Relaxed structures from a DFT study of interstitial Os in Os2Al3 (I4/mmm)

They can include metastable forms and reference structures, such as a clean host or a free molecule. Learned potentials proposed many of the starting structures, and made any amorphous part.

A periodic cell (Al75Os51), relaxed in r2SCAN:
126
Lattice="7.7646 -7.7646 7.086 7.7646 7.7646 7.086 -7.7646 7.7646 7.086" pbc="T T T"
Os 1.587 -1.572 1.509
Os -1.513 1.546 1.51
Os 1.584 1.547 1.512
Al 0.037 -0.017 2.752
Al 4.723 -4.644 4.331
Al 4.657 -1.587 4.29
Al -1.485 1.546 4.272
Al 1.568 1.546 4.287
Al 4.646 1.546 4.283
Al -1.487 4.677 4.296
Al 1.566 4.664 4.309
Al 4.66 4.678 4.291
Os 3.098 -0.032 5.538
Os -3.045 3.108 5.547
Os 3.098 3.125 5.538
Os 3.136 -3.111 5.575
Os 0.025 -0.013 5.558
Os 0.025 3.106 5.558
Al 4.694 -4.666 7.086
Al 1.575 -1.555 7.086
Al 4.647 -1.554 7.086
Al -1.45 1.546 7.085
Al 1.535 1.546 7.085
Al 4.271 1.547 7.086
Al 6.64 1.538 7.086
Al 1.575 4.648 7.086
Al 4.648 4.647 7.086
Al -4.622 4.685 7.085
Al -1.494 4.657 7.085
Al -7.721 7.763 7.086
Al -4.622 7.762 7.086
Al 4.693 7.759 7.086
Os 3.136 -3.111 8.597
Os 6.252 -3.091 8.586
Os 9.351 -3.1 8.595
Os 0.025 -0.013 8.613
Os 3.098 -0.032 8.633
Os -3.045 3.108 8.623
Os 0.025 3.106 8.613
Os 3.098 3.125 8.633
Os -3.064 6.186 8.598
Os 0.036 6.209 8.588
Os 3.136 6.204 8.597
Os 6.253 6.184 8.586
Os -3.079 9.311 8.608
Os 0.032 9.311 8.61
Os 3.158 9.311 8.613
Os 6.196 -0.085 8.693
Os 9.42 -0.069 8.699
Os 6.198 3.173 8.689
Os 9.423 3.166 8.703
Al 7.801 -4.655 9.838
Al 4.723 -4.644 9.84
Al -4.639 7.747 9.846
Al 4.723 7.736 9.841
Al 4.657 -1.586 9.881
Al 7.807 -1.582 9.889
Al -1.486 1.546 9.899
Al 1.568 1.547 9.884
Al 4.646 1.546 9.888
Al 7.793 1.546 9.856
Al -4.589 4.688 9.9
Al -1.488 4.677 9.875
Al 1.566 4.663 9.862
Al 4.66 4.678 9.88
Al 7.805 4.674 9.889
Al -1.526 7.752 9.855
Al 1.585 7.752 9.85
Al 3.175 9.311 11.329
Al 3.175 -3.077 11.357
Al 0.036 -0.017 11.42
Al 3.126 -0.018 11.411
Al 6.239 -0.012 11.402
Al 9.35 -0.012 11.407
Al 12.487 -0.028 11.417
Al 0.036 3.11 11.42
Al 3.126 3.111 11.411
Al 6.239 3.105 11.402
Al 9.35 3.106 11.407
Al 0.042 6.182 11.368
Al 3.173 6.171 11.358
Al 6.277 6.181 11.382
Al 9.331 6.194 11.395
Al 0.028 9.311 11.401
Al 0.039 12.439 11.368
Os 4.685 1.546 12.649
Os 7.796 1.546 12.647
Os 10.922 1.546 12.645
Os -1.568 7.68 12.564
Os 1.655 7.695 12.557
Os 4.719 7.749 12.633
Os -1.566 10.937 12.569
Os 1.658 10.931 12.553
Os 1.587 -1.572 12.662
Os 4.701 -1.578 12.659
Os 7.8 -1.556 12.669
Os 10.901 -1.561 12.661
Os -1.513 1.546 12.662
Os 1.584 1.547 12.659
Os 7.8 4.649 12.669
Os -1.512 4.673 12.671
Os 1.587 4.664 12.662
Os 4.701 4.671 12.659
Al 6.238 0.008 14.172
Al 9.358 0.016 14.172
Al 0.042 3.095 14.172
Al 3.143 3.096 14.172
Al 6.238 3.085 14.172
Al 9.357 3.076 14.172
Al 0.047 6.234 14.172
Al 3.142 6.173 14.171
Al 6.27 6.2 14.171
Al 1.111 9.319 14.171
Os 3.44 9.311 14.171
Al 0.048 12.389 14.172
Os 7.8 4.649 15.674
Os 4.701 4.672 15.684
Os 4.719 7.749 15.709
Al 3.126 3.111 16.933
Al 6.239 3.105 16.941
Al 9.35 3.106 16.936
Al 9.33 6.194 16.948
Al 3.174 6.171 16.985
Al 6.277 6.181 16.961
Al 3.175 9.311 17.014
Os 6.252 6.185 19.757

A periodic cell (Al75Os51), relaxed in r2SCAN:
126
Lattice="7.7646 -7.7646 7.086 7.7646 7.7646 7.086 -7.7646 7.7646 7.086" pbc="T T T"
Os -1.558 1.562 1.504
Os 1.546 1.561 1.519
Al -0.017 0.022 2.784
Al 1.574 -1.535 4.308
Al 4.635 -1.535 4.307
Al -1.551 1.566 4.293
Al 1.542 1.565 4.31
Al 4.668 1.565 4.31
Al -4.66 4.664 4.294
Al -1.549 4.673 4.292
Al 1.536 4.653 4.307
Al 4.674 4.653 4.307
Os 0 -0.001 5.56
Os 3.105 0.016 5.558
Os -3.089 3.114 5.596
Os -0.024 3.114 5.582
Os 3.105 3.114 5.564
Al -1.49 4.803 7.044
Al 7.699 4.803 7.044
Al -4.66 5.062 6.998
Al 4.657 -4.652 7.071
Al 7.763 -4.66 7.085
Al 1.581 -1.562 7.067
Al 4.629 -1.562 7.067
Al 7.76 -1.566 7.088
Al 1.569 1.546 7.071
Al 4.641 1.546 7.071
Al 1.565 4.675 7.071
Al 4.645 4.675 7.071
Os 6.21 -3.101 8.594
Os 9.302 -3.114 8.613
Os 0.028 -0.016 8.576
Os 3.105 0.004 8.593
Os 6.181 -0.016 8.576
Os 9.299 -0.019 8.617
Os 0.016 3.107 8.567
Os 3.105 3.106 8.589
Os 6.193 3.107 8.567
Os -3.069 6.23 8.629
Os 3.105 6.206 8.594
Os 9.279 6.231 8.629
Os 0.04 6.258 8.572
Os 6.17 6.258 8.572
Os -3.101 9.325 8.605
Os 0.003 9.326 8.59
Os 3.105 9.334 8.598
Os -2.63 3.215 8.739
Os 8.839 3.215 8.739
Al 4.666 -4.652 9.844
Al 1.563 -1.555 9.85
Al 4.646 -1.555 9.85
Al 1.555 1.556 9.847
Al 4.654 1.556 9.847
Al 1.548 4.649 9.839
Al 4.662 4.649 9.839
Al 7.749 -4.66 9.852
Al 7.745 -1.557 9.865
Al 7.676 1.417 9.929
Al 10.869 1.499 9.943
Al -4.66 7.788 9.862
Al -1.538 7.786 9.87
Al 1.564 7.777 9.852
Al 4.645 7.777 9.852
Al -1.413 4.855 9.967
Al 7.623 4.855 9.968
Al 0.025 -0.006 11.406
Al 3.105 0.024 11.375
Al 6.184 -0.006 11.406
Al 9.316 -0.016 11.403
Al 12.422 -0.016 11.403
Al -3.021 3.137 11.386
Al -0.006 3.098 11.405
Al 3.105 3.103 11.386
Al 6.215 3.098 11.405
Al 9.23 3.137 11.386
Al 0.021 6.218 11.402
Al 3.105 6.159 11.352
Al 6.188 6.218 11.402
Al -0.004 9.33 11.379
Al 3.105 9.323 11.38
Al -0.007 12.438 11.379
Os 10.869 -1.558 12.638
Os 1.533 -1.524 12.619
Os 4.677 -1.524 12.619
Os 7.767 -1.535 12.644
Os 10.869 1.586 12.591
Os 1.543 4.635 12.645
Os 4.666 4.635 12.645
Os 10.869 4.643 12.617
Os 1.49 7.698 12.562
Os 4.719 7.698 12.562
Os -1.556 7.764 12.646
Os -1.544 1.546 12.655
Os 7.753 1.546 12.656
Os 1.552 1.56 12.651
Os 4.657 1.561 12.651
Os -1.535 4.683 12.662
Os 7.745 4.683 12.662
Os -1.531 10.878 12.668
Os 1.534 10.878 12.682
Al 3.105 8.564 13.974
Al -0.031 9.218 14.138
Al 6.24 9.218 14.138
Al 0.003 0.019 14.172
Al 6.206 0.019 14.172
Al 9.353 0.025 14.154
Al 12.386 0.025 14.154
Al 3.105 0.05 14.171
Al 3.105 3.1 14.172
Al 6.211 3.104 14.171
Al 9.317 3.113 14.157
Al 3.105 6.035 14.163
Al 6.214 6.198 14.173
Os 3.105 10.604 14.862
Os 4.672 4.651 15.699
Os 7.764 4.663 15.68
Os 10.869 4.652 15.684
Os 4.675 7.745 15.703
Al 6.225 3.105 16.938
Al 9.308 3.112 16.93
Al 3.105 12.411 16.921
Al 3.105 3.107 16.95
Al 3.105 6.184 16.96
Al 6.229 6.207 16.951
Al 6.298 9.182 17.015
Os 6.207 6.229 19.73

A periodic cell (Al75Os51), relaxed in r2SCAN:
126
Lattice="7.7646 -7.7646 7.086 7.7646 7.7646 7.086 -7.7646 7.7646 7.086" pbc="T T T"
Os 1.48 1.571 1.61
Al 4.67 -1.582 4.325
Al 1.551 1.529 4.32
Al 4.669 1.529 4.32
Al -1.513 4.593 4.276
Al 1.546 4.642 4.329
Al 4.674 4.642 4.329
Os 3.11 -0.029 5.565
Os -0.015 3.067 5.577
Os 3.11 3.083 5.567
Al 4.64 -1.59 7.09
Al 1.571 1.53 7.089
Al 4.649 1.53 7.09
Al 7.764 1.497 7.089
Al -1.516 4.625 7.09
Al 1.561 4.626 7.09
Al 4.659 4.625 7.09
Al 7.735 4.627 7.089
Al -4.651 6.659 7.089
Al -1.576 7.72 7.09
Al 1.562 7.725 7.09
Al 4.658 7.726 7.09
Os 6.217 -3.133 8.601
Os 9.296 -3.095 8.637
Os 3.11 -0.028 8.614
Os 6.213 -0.032 8.592
Os 9.315 -0.022 8.617
Os 9.313 3.049 8.626
Os -0.015 3.067 8.602
Os 3.11 3.083 8.612
Os 6.235 3.067 8.602
Os -0.008 6.181 8.599
Os 3.11 6.184 8.602
Os 6.228 6.181 8.599
Os -0.016 9.28 8.591
Os 3.11 9.281 8.6
Os 6.237 9.28 8.59
Os -3.036 6.11 8.706
Os 9.258 6.112 8.704
Os -3.026 9.335 8.695
Al 1.547 7.731 9.842
Al 4.674 7.732 9.842
Al 7.742 -4.655 9.885
Al 4.67 -1.582 9.854
Al 7.758 -1.562 9.866
Al 1.552 1.529 9.859
Al 4.669 1.529 9.859
Al 7.745 1.491 9.879
Al -1.514 4.593 9.903
Al 1.546 4.642 9.85
Al 4.675 4.642 9.85
Al 7.734 4.594 9.903
Al 10.875 4.593 9.932
Al -4.654 7.74 9.86
Al -1.526 7.727 9.893
Al 7.747 7.727 9.893
Al 3.111 12.358 11.333
Al 3.11 -0.025 11.405
Al 6.239 -0.037 11.372
Al 9.311 -0.033 11.424
Al 12.438 -0.032 11.424
Al 9.3 3.045 11.421
Al 12.449 3.045 11.421
Al -0.022 3.109 11.38
Al 3.11 3.122 11.373
Al 6.242 3.109 11.381
Al -0.007 6.202 11.399
Al 3.11 6.199 11.377
Al 6.228 6.202 11.399
Al 9.316 6.182 11.411
Al -0.02 9.256 11.386
Al 3.11 9.254 11.362
Al 6.241 9.255 11.387
Al -0.03 12.359 11.362
Os 4.729 -1.654 12.559
Os 1.481 1.571 12.57
Os 4.738 1.57 12.571
Os 10.875 4.61 12.649
Os 1.531 4.67 12.628
Os 4.689 4.67 12.628
Os 1.551 7.743 12.648
Os 4.67 7.742 12.648
Os 1.548 10.814 12.638
Os 4.672 10.813 12.638
Os 7.757 -1.583 12.666
Os 10.875 -1.581 12.663
Os 7.748 1.516 12.675
Os 10.875 1.516 12.666
Os -1.547 4.632 12.665
Os 7.768 4.632 12.665
Os -1.552 7.733 12.673
Os 7.773 7.732 12.673
Os -1.529 10.832 12.663
Al 3.108 1.13 14.176
Al 0.009 3.121 14.176
Al 6.211 3.12 14.176
Al 9.323 3.075 14.176
Al 12.427 3.074 14.176
Al 3.11 3.498 14.176
Al 0.009 6.193 14.176
Al 3.11 6.233 14.175
Al 6.212 6.193 14.176
Al 9.345 6.175 14.176
Al 3.111 9.218 14.175
Al 6.221 9.262 14.175
Os 3.111 12.094 14.175
Al 0.032 15.485 14.176
Os 7.768 4.632 15.687
Os 10.875 4.611 15.703
Os 4.689 4.67 15.723
Os 4.669 7.743 15.703
Os 7.772 7.733 15.678
Os 4.672 10.813 15.713
Al 9.3 3.046 16.931
Al 12.449 3.045 16.931
Al 9.316 6.183 16.94
Al 3.11 3.122 16.978
Al 6.242 3.109 16.971
Al 3.11 6.2 16.974
Al 6.227 6.202 16.952
Al 3.11 9.254 16.989
Al 6.24 9.256 16.965
Al 7.747 7.727 18.458
Os 9.258 6.112 19.647
Os 6.228 6.182 19.752
Os 6.237 9.28 19.761

A periodic cell (Al75Os51), relaxed in r2SCAN:
126
Lattice="7.7646 -7.7646 7.086 7.7646 7.7646 7.086 -7.7646 7.7646 7.086" pbc="T T T"
Os 1.609 -1.549 1.53
Os -1.513 1.554 1.505
Os 1.588 1.559 1.514
Al 0.037 0.011 2.768
Al 1.627 -1.549 4.247
Al -1.507 1.579 4.286
Al 1.626 1.592 4.275
Al -4.59 4.641 4.334
Al -1.512 4.652 4.337
Al 1.578 4.652 4.328
Al 4.69 4.657 4.32
Os 0.108 0.069 5.473
Os 3.171 -3.111 5.551
Os 3.171 0.014 5.551
Os -3.061 3.089 5.588
Os 0.038 3.098 5.579
Os 3.152 3.091 5.577
Al 4.722 -4.66 7.089
Os 1.892 -1.548 7.089
Al 4.766 -1.549 7.089
Al 7.752 -1.549 7.089
Al -1.501 1.529 7.089
Al 1.594 1.59 7.089
Al 4.722 1.562 7.089
Al -4.619 4.664 7.089
Al -1.506 4.668 7.089
Al 1.594 4.667 7.089
Al 4.69 4.677 7.089
Al -7.72 7.746 7.089
Al -4.619 7.768 7.089
Al -1.505 7.764 7.089
Al 1.594 7.765 7.089
Al 4.69 7.755 7.089
Os 3.171 -3.111 8.627
Os 6.242 -3.108 8.617
Os 9.314 -3.127 8.636
Os 3.171 0.014 8.627
Os 6.242 0.011 8.617
Os 9.315 0.03 8.636
Os -3.061 3.089 8.589
Os 0.038 3.098 8.598
Os 3.152 3.091 8.601
Os 6.252 3.114 8.591
Os 9.352 3.109 8.6
Os -3.061 6.216 8.599
Os 0.036 6.216 8.601
Os 3.137 6.216 8.611
Os 6.248 6.216 8.613
Os -3.061 9.343 8.589
Os 0.038 9.334 8.598
Os 3.152 9.341 8.601
Os 0.109 0.069 8.705
Al -4.59 4.642 9.844
Al -1.512 4.653 9.841
Al 1.577 4.652 9.85
Al -4.59 7.79 9.844
Al -1.512 7.779 9.841
Al 1.577 7.78 9.85
Al 4.729 -4.679 9.878
Al 7.782 -4.666 9.865
Al 1.627 -1.549 9.931
Al 4.731 -1.549 9.902
Al 7.785 -1.549 9.887
Al -1.508 1.58 9.892
Al 1.626 1.592 9.903
Al 4.729 1.582 9.878
Al 7.782 1.569 9.865
Al 4.69 4.657 9.858
Al 7.802 4.657 9.854
Al 4.69 7.775 9.858
Al 1.626 10.84 9.903
Al 0.037 0.011 11.41
Al 3.175 0.026 11.42
Al 6.253 0.015 11.423
Al 9.342 0.016 11.414
Al 12.455 0.01 11.406
Al -3.036 3.086 11.386
Al 0.017 3.099 11.399
Al 3.11 3.084 11.38
Al 6.257 3.088 11.372
Al 9.391 3.076 11.361
Al -3.034 6.216 11.362
Al 0.02 6.216 11.377
Al 3.097 6.216 11.372
Al 6.244 6.216 11.405
Al -3.036 9.346 11.386
Al 0.018 9.333 11.399
Al 3.11 9.348 11.38
Al 0.037 12.421 11.41
Os 1.609 -1.549 12.647
Os 1.55 4.637 12.628
Os 4.648 4.588 12.57
Os 7.873 4.598 12.559
Os -1.523 4.657 12.648
Os -1.523 7.776 12.647
Os 1.55 7.795 12.628
Os 4.649 7.845 12.569
Os 4.704 -1.549 12.664
Os 7.8 -1.549 12.662
Os 10.901 -1.549 12.652
Os -1.513 1.554 12.672
Os 1.588 1.559 12.664
Os 4.704 1.578 12.674
Os 7.803 1.57 12.665
Os 10.917 1.576 12.663
Os -1.513 10.878 12.672
Os 1.588 10.873 12.664
Al 0.026 3.115 14.175
Al 3.099 3.115 14.175
Al 6.263 3.139 14.175
Al 9.359 3.078 14.175
Al 2.724 6.216 14.175
Al 5.093 6.216 14.175
Al 7.329 6.216 14.175
Al 0.026 9.317 14.175
Al 3.099 9.317 14.175
Al 0.045 12.451 14.175
Os 4.648 4.588 15.78
Os 7.873 4.598 15.791
Os 4.649 7.845 15.78
Al 6.244 6.216 16.945
Al 3.11 3.084 16.97
Al 6.257 3.088 16.978
Al 3.097 6.216 16.977
Al 3.11 9.348 16.97
Os 6.248 6.216 19.736

A periodic cell (Al75Os51), relaxed in r2SCAN:
126
Lattice="7.7646 -7.7646 7.086 7.7646 7.7646 7.086 -7.7646 7.7646 7.086" pbc="T T T"
Os 1.574 -1.561 1.509
Os -1.522 1.537 1.504
Os 1.591 1.502 1.521
Al 0.052 3.032 2.781
Al 1.592 -1.579 4.308
Al 4.671 -1.555 4.306
Al 1.585 1.528 4.303
Al 4.67 1.543 4.303
Al 1.585 4.623 4.296
Al 4.671 4.633 4.309
Al -1.545 4.633 4.403
Os 6.183 -3.116 5.648
Os 3.121 -0.002 5.569
Os 0.011 3.087 5.552
Os 3.122 3.086 5.569
Os 0.07 6.148 5.619
Os 3.157 -3.114 5.651
Al 1.471 -1.422 7.045
Al 4.673 -1.432 7.075
Al 1.549 1.534 7.073
Al 4.671 1.548 7.075
Al -1.536 4.646 7.105
Al 1.569 4.635 7.084
Al 4.671 4.658 7.069
Al 1.578 7.742 7.092
Al 4.67 7.742 7.075
Al 7.762 7.742 7.092
Al -4.641 7.752 7.095
Al -1.547 7.751 7.095
Os 6.496 -3.201 8.251
Os 9.324 -3.135 8.609
Os 3.111 -0.001 8.633
Os 6.231 -0.001 8.634
Os 9.346 -0.007 8.613
Os -0.005 3.099 8.587
Os 3.075 3.131 8.56
Os 6.265 3.131 8.56
Os 9.345 3.1 8.586
Os -3.094 6.203 8.573
Os 0.002 6.203 8.595
Os 3.116 6.203 8.603
Os 6.225 6.202 8.603
Os -3.094 9.303 8.572
Os -0.015 9.266 8.607
Os 3.098 9.303 8.59
Os 4.667 -2.437 9.604
Al 7.792 -1.58 9.834
Al 1.525 1.592 9.834
Al 7.817 1.592 9.834
Al 4.67 1.846 9.822
Al -4.627 4.654 9.843
Al -1.561 4.654 9.844
Al 4.67 4.657 9.846
Al 1.534 4.665 9.856
Al 7.807 4.665 9.856
Al -4.627 7.738 9.864
Al -1.562 7.738 9.864
Al 1.555 7.737 9.874
Al 4.67 7.744 9.863
Al 7.786 7.737 9.874
Al 4.671 10.71 9.859
Al 1.524 10.797 9.867
Al 4.67 -0.363 10.454
Al 9.356 -0.023 11.384
Al 12.435 -0.034 11.38
Al -0.035 3.127 11.386
Al 3.07 3.129 11.412
Al 6.271 3.128 11.412
Al 9.376 3.128 11.386
Al 12.435 3.092 11.38
Al -0.017 6.186 11.394
Al 3.115 6.186 11.396
Al 6.226 6.186 11.395
Al -0.008 9.292 11.389
Al 3.114 9.292 11.409
Al 6.227 9.292 11.409
Al -0.008 12.388 11.381
Al 2.748 0.018 11.516
Al 6.592 0.017 11.515
Al 3.121 12.396 11.491
Os 4.67 1.48 12.518
Os 10.883 -1.579 12.65
Os 4.67 -1.542 12.649
Os 10.887 1.52 12.634
Os 4.67 7.738 12.645
Os 1.572 7.756 12.634
Os 7.769 7.756 12.633
Os 1.565 10.851 12.638
Os 1.52 1.583 12.681
Os 7.82 1.583 12.68
Os 4.671 4.63 12.658
Os 1.548 4.651 12.669
Os 7.793 4.651 12.669
Os -1.544 7.763 12.656
Os 4.671 10.836 12.72
Os -1.545 10.851 12.655
Os 1.507 13.912 12.706
Al 0.114 2.922 14.137
Al 9.222 2.92 14.137
Al 12.439 2.957 14.14
Al 0.102 6.342 14.131
Al 3.132 3.072 14.165
Al 6.209 3.071 14.165
Al 3.116 6.2 14.172
Al 6.225 6.2 14.172
Al 0.026 9.299 14.159
Al 3.115 9.284 14.175
Al 6.227 9.284 14.175
Al 0.007 12.4 14.17
Al 3.114 12.41 14.192
Os 10.61 4.56 15.328
Os 4.671 4.634 15.665
Os 7.783 4.629 15.695
Os 4.67 7.744 15.687
Os 7.76 7.758 15.699
Os 4.671 10.851 15.686
Al 3.123 3.084 16.933
Al 6.218 3.084 16.933
Al 3.127 6.183 16.938
Al 6.214 6.183 16.938
Al 9.316 6.183 16.919
Al 3.128 9.31 16.951
Al 6.213 9.309 16.952
Al 7.751 7.741 18.469
Os 6.223 6.186 19.735
Os 6.219 9.284 19.719

A periodic cell (Al75Os51), relaxed in r2SCAN:
126
Lattice="7.7646 -7.7646 7.086 7.7646 7.7646 7.086 -7.7646 7.7646 7.086" pbc="T T T"
Os 1.565 -1.546 1.501
Os -1.55 1.554 1.548
Os 1.565 1.56 1.528
Al 4.655 -4.656 4.306
Al 1.596 -1.575 4.301
Al 4.655 -1.538 4.295
Al 1.575 1.576 4.298
Al 4.655 1.587 4.295
Al 1.569 4.695 4.296
Al 4.655 4.685 4.31
Al -1.187 1.535 4.43
Al -4.659 4.686 4.404
Al -1.56 4.686 4.405
Os 3.107 0.034 5.548
Os 0.041 -0.03 5.595
Os 3.103 3.132 5.564
Os 0.054 3.17 5.62
Os 3.142 -3.096 5.65
Os 6.168 -3.097 5.651
Al 1.445 -1.368 7.052
Al 4.654 -1.403 7.054
Al -1.563 1.566 7.095
Al 1.563 1.576 7.093
Al 4.655 1.576 7.076
Al 7.747 1.576 7.092
Al -4.667 4.672 7.106
Al -1.552 4.673 7.106
Al 1.554 4.683 7.085
Al 4.655 4.66 7.069
Al 7.756 4.683 7.085
Os 6.481 -3.007 8.246
Os 9.308 -3.076 8.61
Os 3.083 0.016 8.59
Os 6.227 0.016 8.59
Os -0.03 0.052 8.607
Os 9.34 0.052 8.607
Os -3.11 3.115 8.574
Os -0.013 3.115 8.596
Os 3.1 3.115 8.604
Os 6.21 3.116 8.604
Os 9.323 3.115 8.596
Os -3.11 6.232 8.6
Os -0.02 6.219 8.587
Os 3.06 6.187 8.56
Os 6.25 6.187 8.56
Os -3.11 9.338 8.601
Os -0.02 9.325 8.614
Os 3.095 9.319 8.635
Os 4.657 -3.775 9.605
Al 7.775 -4.63 9.834
Al -4.643 4.664 9.844
Al -1.577 4.664 9.844
Al 4.655 4.662 9.847
Al 4.655 7.472 9.822
Al 1.509 7.726 9.835
Al 7.801 7.726 9.835
Al 1.508 -1.479 9.868
Al 7.802 -1.479 9.868
Al 4.655 -1.393 9.859
Al -1.577 1.58 9.864
Al 1.54 1.581 9.875
Al 4.655 1.574 9.864
Al 7.77 1.581 9.875
Al 1.519 4.653 9.857
Al 7.791 4.653 9.857
Al -4.652 7.773 9.866
Al -1.567 7.773 9.866
Al 4.655 9.681 10.455
Al -0.024 0.026 11.389
Al 3.099 0.026 11.409
Al 6.211 0.026 11.41
Al 9.334 0.026 11.389
Al 12.419 0.01 11.389
Al -0.032 3.132 11.394
Al 3.1 3.132 11.396
Al 6.21 3.132 11.396
Al 9.342 3.133 11.395
Al -0.051 6.19 11.387
Al 3.055 6.189 11.412
Al 6.255 6.189 11.412
Al -0.03 9.341 11.384
Al -0.024 12.46 11.382
Al 2.733 9.3 11.515
Os 4.655 7.838 12.519
Os 1.549 -1.533 12.638
Os 7.76 -1.533 12.639
Os 1.556 1.562 12.634
Os 4.655 1.579 12.645
Os 7.754 1.562 12.634
Os -1.561 7.798 12.634
Os -1.558 10.897 12.65
Os 4.655 10.86 12.65
Os 4.655 -1.518 12.72
Os 10.871 -1.532 12.655
Os 10.87 1.556 12.656
Os 1.532 4.667 12.67
Os 4.655 4.688 12.659
Os 7.778 4.667 12.67
Os 1.505 7.735 12.681
Os 1.491 10.935 12.706
Al 0.088 2.976 14.132
Al 9.223 2.977 14.132
Al 0.102 6.398 14.138
Al 0.011 0.019 14.159
Al 3.099 0.034 14.175
Al 6.211 0.034 14.175
Al 9.299 0.019 14.16
Al 12.419 0.005 14.161
Al 12.419 2.986 14.162
Al 3.1 3.118 14.172
Al 6.209 3.118 14.172
Al 3.117 6.247 14.165
Al 6.193 6.247 14.165
Al 3.108 9.331 14.181
Os 10.595 4.757 15.335
Os 4.655 4.684 15.665
Os 7.766 4.689 15.696
Os 4.655 7.78 15.659
Al 3.111 3.135 16.938
Al 6.199 3.135 16.938
Al 9.299 3.134 16.92
Al 3.107 6.234 16.934
Al 6.202 6.235 16.933
Al 3.123 9.345 16.95
Os 6.204 6.232 19.742
Os 6.205 9.32 19.742
